Relaxed surfaces of NF3 (P63mc)

Miller indices refer to the conventional cell with roughly a = 5.1 Å, c = 4.8 Å. A slab's termination, or an adsorbate's site, needn't be the most stable one. Unless it was free, the lattice is the bulk crystal's, which may come from another functional.

A (10-10) slab (18 F and 6 N atoms), relaxed in r2SCAN+rVV10:
24
Lattice="5.0744 0 0 0 4.8436 0 0 0 24.409" pbc="T T F"
F 1.069 4.224 6.4
F 4.005 4.224 6.4
N 0 4.84 7.02
F 2.537 1.786 7.312
F 0 4.216 8.254
N 2.537 2.42 8.54
F 1.468 1.806 9.164
F 3.607 1.806 9.164
F 1.467 4.228 10.851
F 3.607 4.228 10.851
N 2.537 0.005 11.468
F 0 1.808 11.706
F 2.537 4.229 12.703
N 0 2.427 12.941
F 1.07 1.806 13.558
F 4.005 1.806 13.558
F 1.07 4.228 15.245
F 4.005 4.228 15.245
N 0 4.841 15.869
F 2.537 1.794 16.155
F 0 4.208 17.097
N 2.537 2.418 17.389
F 1.468 1.803 18.009
F 3.607 1.803 18.009

A (21-31) slab (48 F and 16 N atoms), relaxed in r2SCAN+rVV10 with the first 25 atoms held:
64
Lattice="7.015 0 0 -2.1617 9.7998 0 0 0 26.3879" pbc="T T F"
F 3.527 5.582 10.927
N 3.181 6.92 10.907
F 1.244 0.405 11.174
N 5.18 0.909 11.169
F 1.979 6.902 11.589
F 1.855 3.257 11.656
F 2.59 9.754 12.072
F 0.307 4.577 12.319
N 1.672 0.252 12.479
F -0.144 8.714 12.498
F 4.588 3.537 12.745
N 1.509 4.041 12.74
F 0.47 0.234 13.161
F 5.199 6.388 13.227
F 1.081 3.086 13.643
F 3.652 7.708 13.89
N 5.017 3.384 14.05
F 5.362 2.046 14.069
F 0.918 6.668 14.316
N 4.853 7.172 14.312
F 3.815 3.366 14.732
F 1.528 9.52 14.799
F 4.425 6.218 15.214
F 2.143 1.04 15.461
N 1.346 6.515 15.621
F 3.172 0.847 6.416
F 3.75 3.761 6.863
F 2.214 5.088 7.536
N 3.589 0.669 7.718
F 1.796 9.136 7.712
F -0.528 3.886 7.987
N 3.396 4.516 7.962
F 2.383 0.618 8.391
F -0.004 6.804 8.456
F 2.933 3.541 8.828
F -1.54 8.128 9.136
F 0.236 2.419 9.341
N -0.119 3.753 9.297
N -0.338 7.584 9.544
F 2.753 7.074 9.604
F 5.682 3.735 9.964
F 5.52 0.126 10.084
F -0.763 6.626 10.449
F 3.979 1.45 10.753
F 1.597 5.155 15.672
N 3.357 0.523 15.87
F 4.287 9.709 15.942
F 0.153 6.6 16.313
F -0.155 2.751 16.567
F 0.793 9.381 16.801
F 5.483 4.353 16.896
N 4.776 9.676 17.233
F 4.983 8.321 17.414
N -0.468 3.721 17.501
F 2.802 2.966 17.558
F 5.787 0.082 17.969
F 3.463 5.894 18.107
F 5.904 2.974 18.473
F 2.09 7.484 18.513
N 2.885 2.75 18.918
F 3.479 1.505 18.968
F 1.546 5.462 18.954
N 2.606 6.343 19.09
F 1.573 2.44 19.23

A (10-11) slab (24 F and 8 N atoms), relaxed in r2SCAN+rVV10 with the first 14 atoms held:
32
Lattice="5.0744 0 0 2.5372 6.5401 0 0 0 25.0557" pbc="T T F"
F 4.005 5.512 10.714
F 6.144 5.512 10.714
N 2.537 2.778 11.046
F 1.468 1.904 11.087
F 3.607 1.904 11.087
N 5.074 5.556 11.588
F 5.074 4.267 12.086
F 5.074 0.196 12.969
F 1.468 2.559 13.969
F 3.607 2.559 13.969
F 3.607 5.491 14.341
F 6.542 5.491 14.341
N 2.537 6.365 14.301
N 2.537 2.603 14.843
F 5.074 6.059 6.417
F 1.069 1.907 7.44
F 4.005 1.907 7.44
N 5.074 5.713 7.75
F 4.004 4.839 7.81
F 6.145 4.839 7.81
N 5.074 1.961 8.31
F 5.074 0.675 8.825
F 2.537 3.151 9.719
F 2.537 1.312 15.342
F 5.074 3.752 16.238
F 3.606 6.129 17.252
F 6.543 6.129 17.252
F 1.071 2.528 17.627
F 4.004 2.528 17.627
N 5.074 3.402 17.571
N 2.537 6.191 18.122
F 2.537 4.911 18.65

A (20-21) slab (36 F and 12 N atoms), relaxed in r2SCAN+rVV10 with the first 18 atoms held:
48
Lattice="5.0744 0 0 2.5372 10.6374 0 0 0 24.841" pbc="T T F"
F 5.074 4.546 10.377
F 2.537 7.167 10.462
F 4.005 9.723 10.691
F 6.144 9.723 10.691
N 5.074 10.032 11.509
N 2.537 7.222 11.843
F 3.607 6.402 12.149
F 6.542 6.402 12.149
F 5.074 8.957 12.378
F 5.074 0.941 12.463
F 1.468 3.496 12.692
F 3.607 3.496 12.692
N 2.537 3.806 13.51
N 5.074 0.995 13.844
F 1.07 0.175 14.15
F 4.005 0.175 14.15
F 2.537 2.731 14.379
F 5.074 5.352 14.464
F 5.074 8.966 6.435
F 1.069 0.952 6.633
F 4.005 0.952 6.633
N 5.074 1.253 7.453
N 5.074 9.036 7.812
F 4.004 8.222 8.131
F 6.145 8.222 8.131
F 5.074 0.171 8.314
F 2.537 2.731 8.465
F 4.006 5.292 8.68
F 6.143 5.292 8.68
N 5.074 5.612 9.491
N 2.537 2.801 9.844
F 1.467 1.984 10.159
F 3.607 1.984 10.159
F 3.606 7.923 14.676
F 6.542 7.923 14.676
N 2.537 8.219 15.498
N 5.074 5.413 15.841
F 4.004 4.593 16.154
F 6.145 4.593 16.154
F 2.537 7.128 16.35
F 5.074 9.726 16.499
F 1.069 1.679 16.716
F 4.005 1.679 16.716
N 5.074 1.989 17.532
N 5.074 9.764 17.879
F 4.005 8.942 18.178
F 6.144 8.942 18.178
F 5.074 0.914 18.405

A (11-21) slab (30 F and 10 N atoms), relaxed in r2SCAN+rVV10 with the first 16 atoms held:
40
Lattice="7.015 0 0 1.509 6.8508 0 0 0 24.9288" pbc="T T F"
F 2.916 3.431 10.602
F 7.197 2.321 10.779
F 7.034 6.741 10.955
N 6.852 3.628 11.067
F 5.65 3.454 11.726
F 3.978 1.023 11.902
F 2.753 6.764 12.079
N 5.18 0.404 12.19
F 6.261 6.119 12.85
F 3.527 5.009 13.026
F 1.855 2.578 13.203
N 3.181 6.315 13.314
F 1.979 6.142 13.974
F 7.322 3.711 14.15
F 4.588 2.601 14.326
N 1.509 3.092 14.438
F 0.413 1.457 6.408
F 5.893 2.595 7.368
F 3.157 1.337 7.534
N 7.078 1.942 7.649
F 6.619 0.796 8.275
F 5.42 6.446 8.517
F 3.658 4.028 8.686
N 3.564 0.906 8.779
F 2.35 0.744 9.425
F 2.128 5.176 9.643
F 6.424 4.076 9.834
N 3.333 4.56 9.917
F 1.078 1.954 15.095
F 5.273 0.837 15.327
N 5.076 2.189 15.549
F 5.019 5.214 15.627
F 3.926 2.177 16.316
F 3.688 6.693 16.41
F 8.018 5.108 16.68
N 4.727 5.878 16.803
F 4.055 4.9 17.514
F 1.666 3.303 17.621
N 1.02 4.486 17.912
F 6.722 4.061 18.025

A (21-30) slab (42 F and 14 N atoms), relaxed in r2SCAN+rVV10:
56
Lattice="4.8436 0 0 0 13.4256 0 0 0 25.3068" pbc="T T F"
F 4.207 0.118 6.431
F 1.801 11.797 6.716
F 4.233 2.154 7.088
N 4.838 0.939 7.345
N 2.416 11.42 7.893
F 4.215 4.967 8.054
F 1.805 10.209 8.149
F 1.787 3.255 8.421
F 4.219 0.566 8.523
F 4.247 7.006 8.7
F 1.788 12.245 8.808
N 0.002 5.79 8.966
N 2.422 2.877 9.589
F 4.204 9.726 9.814
F 1.808 1.668 9.855
F 4.218 5.427 10.144
F 1.791 8.036 10.103
F 1.812 3.704 10.512
F 4.232 11.766 10.455
N 0.001 10.556 10.715
N 2.427 7.664 11.273
F 4.224 1.089 11.456
F 1.817 6.455 11.543
F 1.803 12.83 11.762
F 4.237 10.191 11.901
F 4.238 3.13 12.097
F 1.813 8.493 12.192
N 0.005 1.92 12.366
N 2.427 12.464 12.94
F 4.235 5.891 13.114
F 1.816 11.254 13.21
F 1.815 4.194 13.405
F 4.225 1.555 13.544
F 4.238 7.93 13.764
F 1.802 13.295 13.85
N 0.005 6.72 14.034
N 2.423 3.829 14.592
F 4.233 10.681 14.795
F 1.811 2.618 14.852
F 4.213 6.349 15.204
F 1.796 8.958 15.163
F 1.783 4.659 15.493
F 4.229 12.717 15.452
N 0 11.508 15.718
N 2.423 8.594 16.341
F 4.21 2.14 16.498
F 1.826 7.378 16.607
F 1.797 0.393 16.784
F 4.209 11.13 16.886
F 4.226 4.176 17.158
F 1.793 9.418 17.253
N 4.838 2.964 17.414
N 2.417 0.02 17.962
F 1.811 12.231 18.218
F 4.223 2.587 18.591
F 1.786 0.841 18.876

A (11-20) slab (30 F and 10 N atoms), relaxed in r2SCAN+rVV10:
40
Lattice="4.8436 0 0 0 8.7891 0 0 0 25.208" pbc="T T F"
F 4.226 0.889 6.39
F 1.804 7.9 6.39
N 4.838 1.498 7.468
F 4.243 2.744 7.455
F 1.821 6.045 7.455
N 2.416 7.291 7.468
F 4.19 0.895 8.529
F 1.768 7.894 8.529
F 1.784 3.532 8.997
F 4.206 5.257 8.997
F 1.8 1.682 10.07
N 2.425 2.914 10.054
N 0.003 5.875 10.054
F 4.222 7.107 10.07
F 1.831 3.536 11.135
F 4.252 5.253 11.135
F 4.223 0.853 11.535
F 1.801 7.936 11.535
N 0.006 1.464 12.604
F 4.243 2.706 12.604
F 1.821 6.083 12.604
N 2.428 7.325 12.604
F 4.223 0.853 13.673
F 1.801 7.936 13.673
F 1.831 3.536 14.073
F 4.252 5.253 14.073
F 1.8 1.682 15.138
F 4.222 7.107 15.138
N 2.425 2.914 15.154
N 0.003 5.875 15.154
F 1.784 3.532 16.211
F 4.206 5.257 16.211
F 4.19 0.895 16.679
F 1.768 7.894 16.679
N 4.838 1.498 17.74
N 2.416 7.291 17.74
F 4.243 2.744 17.753
F 1.821 6.045 17.753
F 4.226 0.889 18.818
F 1.804 7.9 18.818

A (11-22) slab (42 F and 14 N atoms), relaxed in r2SCAN+rVV10 with the first 20 atoms held:
56
Lattice="7.015 0 0 0 8.7891 0 0 0 24.9081" pbc="T T F"
F 1.244 1.695 10.702
F 4.752 2.7 10.702
N 5.18 1.465 11.151
N 1.672 2.93 11.151
F 3.978 0.847 11.441
F 0.47 3.547 11.441
F 3.69 5.242 11.716
F 0.182 7.942 11.716
F 6.424 6.089 12.454
F 2.916 7.094 12.454
N 3.344 5.859 12.903
N 6.852 7.324 12.903
F 2.143 5.242 13.193
F 5.65 7.942 13.193
F 1.855 0.847 13.467
F 5.362 3.547 13.467
F 4.588 1.695 14.206
F 1.081 2.7 14.206
N 1.509 1.465 14.654
N 5.017 2.93 14.654
F 2.106 0.809 6.425
F 5.613 3.586 6.425
F 4.862 1.72 7.154
F 1.355 2.674 7.154
N 1.786 1.442 7.606
N 5.294 2.953 7.606
F 0.587 0.833 7.931
F 4.094 3.561 7.931
F 0.356 5.244 8.193
F 3.864 7.94 8.193
F 3.093 6.089 8.933
F 6.601 7.095 8.933
N 0.016 5.861 9.377
N 3.523 7.323 9.377
F 5.827 5.241 9.674
F 2.32 7.942 9.674
F 5.527 0.848 9.968
F 2.02 3.547 9.968
F 0.306 0.847 14.946
F 3.814 3.548 14.946
F 0.004 5.24 15.235
F 3.511 7.943 15.235
F 2.745 6.089 15.973
F 6.253 7.095 15.973
N 6.686 5.861 16.419
N 3.179 7.323 16.419
F 5.486 5.243 16.727
F 1.978 7.94 16.727
F 5.228 0.82 17.015
F 1.721 3.575 17.015
F 0.942 1.718 17.735
F 4.45 2.677 17.735
N 4.892 1.451 18.193
N 1.384 2.943 18.193
F 3.696 0.828 18.508
F 0.189 3.566 18.508

A (20-23) slab (54 F and 18 N atoms), relaxed in r2SCAN+rVV10 with the first 32 atoms held:
72
Lattice="5.0744 0 0 2.5372 16.3601 0 0 0 24.5743" pbc="T T F"
N 2.537 8.77 10.076
F 3.607 11.7 10.159
F 6.542 11.7 10.159
F 2.537 7.408 10.308
N 2.537 12.565 10.293
F 2.537 3.243 10.363
F 4.005 15.31 10.512
F 6.144 15.31 10.512
N 5.074 15.18 11.377
F 1.468 1.75 11.46
F 3.607 1.75 11.46
N 2.537 2.615 11.594
F 5.074 13.817 11.609
F 5.074 9.652 11.664
F 1.07 5.359 11.813
F 4.005 5.359 11.813
N 5.074 5.229 12.678
F 4.005 8.159 12.761
F 6.144 8.159 12.761
F 5.074 3.867 12.91
N 5.074 9.024 12.895
F 2.537 16.061 12.965
F 3.607 11.769 13.114
F 6.542 11.769 13.114
N 2.537 11.638 13.98
F 3.607 14.568 14.062
F 6.542 14.568 14.062
F 2.537 10.276 14.211
N 2.537 15.433 14.196
F 2.537 6.111 14.266
F 1.468 1.818 14.415
F 3.607 1.818 14.415
F 2.537 0.321 6.41
F 4.005 12.359 6.572
F 6.144 12.359 6.572
N 5.074 12.237 7.435
F 4.004 15.201 7.524
F 6.145 15.201 7.524
N 5.074 16.068 7.644
F 5.074 6.783 7.724
F 5.074 10.876 7.684
F 1.069 2.476 7.883
F 4.005 2.476 7.883
N 5.074 2.355 8.745
F 1.071 5.292 8.822
F 4.004 5.292 8.822
F 5.074 0.992 8.994
N 5.074 6.158 8.951
F 2.537 13.195 9.068
F 1.468 8.903 9.215
F 3.606 8.903 9.215
N 2.537 1.692 15.277
F 1.467 4.622 15.368
F 3.608 4.622 15.368
F 2.537 0.327 15.517
N 2.537 5.489 15.495
F 5.074 12.513 15.581
F 4.005 8.221 15.753
F 6.143 8.221 15.753
N 5.074 8.098 16.616
F 4.004 11.032 16.692
F 6.145 11.032 16.692
N 5.074 11.899 16.815
F 5.074 2.661 16.931
F 5.074 6.735 16.863
F 3.606 14.656 17.049
F 6.542 14.656 17.049
N 2.537 14.539 17.913
F 1.07 1.136 17.983
F 4.004 1.136 17.983
N 5.074 1.997 18.139
F 2.537 13.179 18.169

A (0001) slab (18 F and 6 N atoms), relaxed in r2SCAN+rVV10 with the first 8 atoms held:
24
Lattice="5.0744 0 0 -2.5372 4.3946 0 0 0 25.6491" pbc="T T F"
F 0 1.695 11.304
F -1.07 3.547 11.304
F 1.07 3.547 11.304
N 0 2.93 11.924
F 1.468 0.847 13.725
F 3.607 0.847 13.725
F 2.537 2.7 13.725
N 2.537 1.465 14.346
F 0 1.694 6.416
F -1.07 3.548 6.416
F 1.07 3.548 6.416
N 0 2.93 7.032
F 1.468 0.847 8.878
F 3.607 0.847 8.878
F 2.537 2.7 8.878
N 2.537 1.465 9.495
F 0 1.694 16.16
F -1.07 3.547 16.16
F 1.07 3.547 16.16
N 0 2.93 16.777
F 1.467 0.847 18.619
F 3.607 0.847 18.619
F 2.537 2.7 18.619
N 2.537 1.465 19.236

A (10-12) slab (30 F and 10 N atoms), relaxed in r2SCAN+rVV10 with the first 14 atoms held:
40
Lattice="5.0744 0 0 0 10.0354 0 0 0 22.9524" pbc="T T F"
F 1.468 1.612 9.884
F 3.607 1.612 9.884
N 2.537 2.452 10.129
F 1.07 5.145 10.702
F 4.005 5.145 10.702
F 0 9.421 11.111
N 0 4.904 11.543
F 0 3.523 11.596
F 1.07 7.798 12.005
F 4.005 7.798 12.005
N 0 8.638 12.25
F 1.468 1.296 12.823
F 3.607 1.296 12.823
F 2.537 5.572 13.232
F 1.07 2.732 6.409
F 4.004 2.732 6.409
F 0 7.052 6.814
N 0 2.503 7.249
F 0 1.122 7.329
F 1.071 5.433 7.713
F 4.004 5.433 7.713
N 0 6.275 7.951
F 1.468 8.983 8.567
F 3.606 8.983 8.567
F 2.537 3.236 8.996
N 2.537 8.742 9.404
F 2.537 7.357 9.46
N 2.537 1.061 13.662
F 2.537 9.713 13.727
F 1.467 3.96 14.144
F 3.608 3.96 14.144
N 2.537 4.805 14.376
F 1.069 7.496 14.987
F 4.005 7.496 14.987
F 0 1.786 15.415
N 0 7.262 15.827
F 0 5.879 15.895
F 1.071 0.154 16.291
F 4.004 0.154 16.291
N 0 0.992 16.542

A (10-13) slab (42 F and 14 N atoms), relaxed in r2SCAN+rVV10 with the first 21 atoms held:
56
Lattice="5.0744 0 0 2.5372 14.0453 0 0 0 23.2735" pbc="T T F"
F 4.005 13.036 9.957
F 6.144 13.036 9.957
F 1.07 5.542 10.13
F 4.005 5.542 10.13
N 5.074 6.335 10.499
F 5.074 11.297 10.595
N 5.074 12.67 10.752
F 2.537 3.156 11.006
F 3.607 8.911 11.472
F 6.542 8.911 11.472
F 1.468 1.417 11.645
F 3.607 1.417 11.645
N 2.537 2.21 12.014
F 2.537 7.172 12.111
N 2.537 8.545 12.267
F 2.537 13.076 12.522
F 1.07 4.786 12.987
F 4.005 4.786 12.987
F 3.607 11.337 13.161
F 6.542 11.337 13.161
N 2.537 12.131 13.53
F 2.537 1.443 6.386
F 1.467 7.189 6.869
F 3.607 7.189 6.869
F 4.004 13.759 7.051
F 6.145 13.759 7.051
N 2.537 0.512 7.404
F 2.537 5.456 7.526
N 2.537 6.831 7.663
F 2.537 11.395 7.938
F 1.069 3.107 8.417
F 4.005 3.107 8.417
F 3.608 9.655 8.572
F 6.541 9.655 8.572
N 2.537 10.449 8.939
F 5.074 1.367 9.059
N 5.074 2.744 9.209
F 5.074 7.282 9.498
F 5.074 3.05 13.637
N 5.074 4.427 13.781
F 5.074 8.989 14.091
F 1.468 0.685 14.539
F 3.607 0.685 14.539
F 4.005 7.228 14.665
F 6.144 7.228 14.665
N 5.074 8.01 15.06
F 5.074 12.988 15.173
N 2.537 0.318 15.329
F 2.537 4.931 15.68
F 3.607 10.675 16.13
F 6.542 10.675 16.13
F 1.467 3.157 16.213
F 3.607 3.157 16.213
N 2.537 3.927 16.626
F 2.537 8.881 16.6
N 2.537 10.236 16.883

A (30-31) slab (54 F and 18 N atoms), relaxed in r2SCAN+rVV10 with the first 29 atoms held:
72
Lattice="5.0744 0 0 2.5372 15.1808 0 0 0 27.2025" pbc="T T F"
F 1.468 6.606 11.038
F 3.607 6.606 11.038
N 5.074 14.757 11.327
F 1.468 3.797 11.959
F 3.607 3.797 11.959
N 2.537 12.015 12.028
F 5.074 1.234 12.069
F 5.074 13.806 12.33
F 3.607 11.242 12.44
F 6.542 11.242 12.44
N 2.537 4.212 12.729
N 5.074 1.47 13.43
F 1.468 8.434 13.361
F 3.607 8.434 13.361
F 5.074 5.87 13.471
F 2.537 3.261 13.732
F 1.07 0.698 13.842
F 4.005 0.698 13.842
N 2.537 8.848 14.131
N 5.074 6.106 14.832
F 3.607 13.07 14.763
F 6.542 13.07 14.763
F 5.074 10.506 14.873
F 2.537 7.897 15.134
F 1.07 5.334 15.244
F 4.005 5.334 15.244
N 2.537 13.485 15.533
F 1.07 2.525 16.165
F 4.005 2.525 16.165
F 5.074 13.322 6.436
F 1.069 5.101 7.7
F 4.005 5.101 7.7
F 2.537 2.455 7.819
N 5.074 13.432 7.81
F 4.004 12.628 8.154
F 6.145 12.628 8.154
N 5.074 5.504 8.475
F 4.005 9.748 9.079
F 6.144 9.748 9.079
N 2.537 2.708 9.174
F 2.537 7.145 9.266
F 5.074 4.54 9.467
F 1.467 1.943 9.599
F 3.608 1.943 9.599
N 5.074 10.152 9.853
N 2.537 7.38 10.626
F 4.005 14.341 10.558
F 6.144 14.341 10.558
F 2.537 11.78 10.668
F 5.074 9.185 10.846
N 5.074 10.73 16.234
F 5.074 15.099 16.362
F 2.537 12.532 16.537
F 4.004 9.953 16.638
F 6.145 9.953 16.638
N 5.074 2.927 16.94
F 4.005 7.175 17.622
F 6.144 7.175 17.622
N 2.537 0.17 17.719
F 2.537 4.579 17.717
F 5.074 1.959 17.929
F 4.005 14.584 18.142
F 6.144 14.584 18.142
N 5.074 7.615 18.377
F 4.004 11.712 18.993
F 6.145 11.712 18.993
N 2.537 4.813 19.079
F 5.074 6.7 19.414
F 1.467 4.042 19.49
F 3.607 4.042 19.49
N 5.074 12 19.816
F 5.074 10.907 20.661
